Relaxed surfaces of YZn3 (Pnma)

Miller indices refer to the conventional cell with roughly a = 6.7 Å, b = 4.4 Å, c = 10.1 Å. A slab's termination, or an adsorbate's site, needn't be the most stable one. Unless it was free, the lattice is the bulk crystal's, which may come from another functional.

A (010) slab (8 Y and 24 Zn atoms), relaxed in RPBE:
32
Lattice="6.808 0 0 0 10.1995 0 0 0 21.9469" pbc="T T F"
Zn 4.8 5.517 7.486
Zn 1.396 9.782 7.486
Zn 6.213 1.511 7.597
Zn 2.809 3.589 7.597
Y 1.935 6.756 7.701
Y 5.339 8.544 7.701
Zn 3.621 1.006 7.846
Zn 0.217 4.093 7.846
Y 1.436 1.73 9.839
Y 4.84 3.37 9.839
Zn 6.573 6.131 9.846
Zn 4.007 6.637 9.83
Zn 0.603 8.662 9.83
Zn 3.169 9.169 9.846
Zn 5.405 0.373 9.932
Zn 2.001 4.727 9.932
Zn 4.807 5.473 12.015
Zn 1.403 9.827 12.015
Zn 3.639 1.031 12.101
Zn 6.205 1.538 12.117
Zn 2.801 3.562 12.117
Zn 0.235 4.069 12.101
Y 1.968 6.829 12.108
Y 5.372 8.47 12.108
Zn 6.591 6.106 14.101
Zn 3.187 9.193 14.101
Y 1.469 1.656 14.246
Y 4.873 3.444 14.246
Zn 3.999 6.611 14.35
Zn 0.595 8.689 14.35
Zn 5.412 0.417 14.461
Zn 2.008 4.682 14.461

A (010) slab with Cl added as an adsorbate (1 Cl, 8 Y and 24 Zn atoms), relaxed in RPBE with the first 16 atoms held:
33
Lattice="6.808 0 0 0 10.1995 0 0 0 21.9469" pbc="T T F"
Zn 4.8 5.517 6.236
Zn 1.396 9.782 6.236
Zn 6.213 1.511 6.347
Zn 2.809 3.589 6.347
Y 1.935 6.756 6.451
Y 5.339 8.544 6.451
Zn 3.621 1.006 6.596
Zn 0.217 4.093 6.596
Y 1.436 1.73 8.589
Y 4.84 3.37 8.589
Zn 6.573 6.131 8.596
Zn 4.007 6.637 8.58
Zn 0.603 8.662 8.58
Zn 3.169 9.169 8.596
Zn 5.405 0.373 8.682
Zn 2.001 4.727 8.682
Zn 0.213 4.106 10.808
Zn 4.77 5.437 10.759
Y 1.942 6.865 10.815
Y 5.379 8.435 10.823
Zn 1.374 9.874 10.767
Zn 3.655 1.004 10.879
Zn 6.231 1.63 10.863
Zn 2.799 3.485 10.882
Zn 3.192 9.13 12.719
Zn 6.482 6.162 12.817
Zn 5.5 0.353 13.028
Zn 1.844 4.772 12.972
Y 1.545 1.597 13.131
Y 4.83 3.477 13.112
Zn 3.915 6.582 13.052
Zn 0.598 8.646 13.052
Cl 3.234 2.447 15.059

A (010) slab with OH added as an adsorbate (1 H, 1 O, 8 Y and 24 Zn atoms), relaxed in RPBE with the first 16 atoms held:
34
Lattice="6.808 0 0 0 10.1995 0 0 0 21.9469" pbc="T T F"
Zn 4.8 5.517 6.236
Zn 1.396 9.782 6.236
Zn 6.213 1.511 6.347
Zn 2.809 3.589 6.347
Y 1.935 6.756 6.451
Y 5.339 8.544 6.451
Zn 3.621 1.006 6.596
Zn 0.217 4.093 6.596
Y 1.436 1.73 8.589
Y 4.84 3.37 8.589
Zn 6.573 6.131 8.596
Zn 4.007 6.637 8.58
Zn 0.603 8.662 8.58
Zn 3.169 9.169 8.596
Zn 5.405 0.373 8.682
Zn 2.001 4.727 8.682
Zn 3.612 1.006 10.8
Zn 0.261 4.096 10.843
Zn 4.796 5.432 10.777
Y 1.981 6.847 10.838
Y 5.341 8.441 10.809
Zn 1.381 9.848 10.765
Zn 6.2 1.592 10.885
Zn 2.835 3.487 10.881
Zn 6.625 6.162 12.756
Zn 3.056 9.113 12.844
Zn 5.208 0.299 12.989
Y 1.383 1.662 13.131
Y 5.032 3.46 13.143
Zn 2.15 4.757 13.078
Zn 4.058 6.644 13.079
Zn 0.49 8.733 13.069
O 6.708 2.723 14.485
H 0.207 3.248 15.245
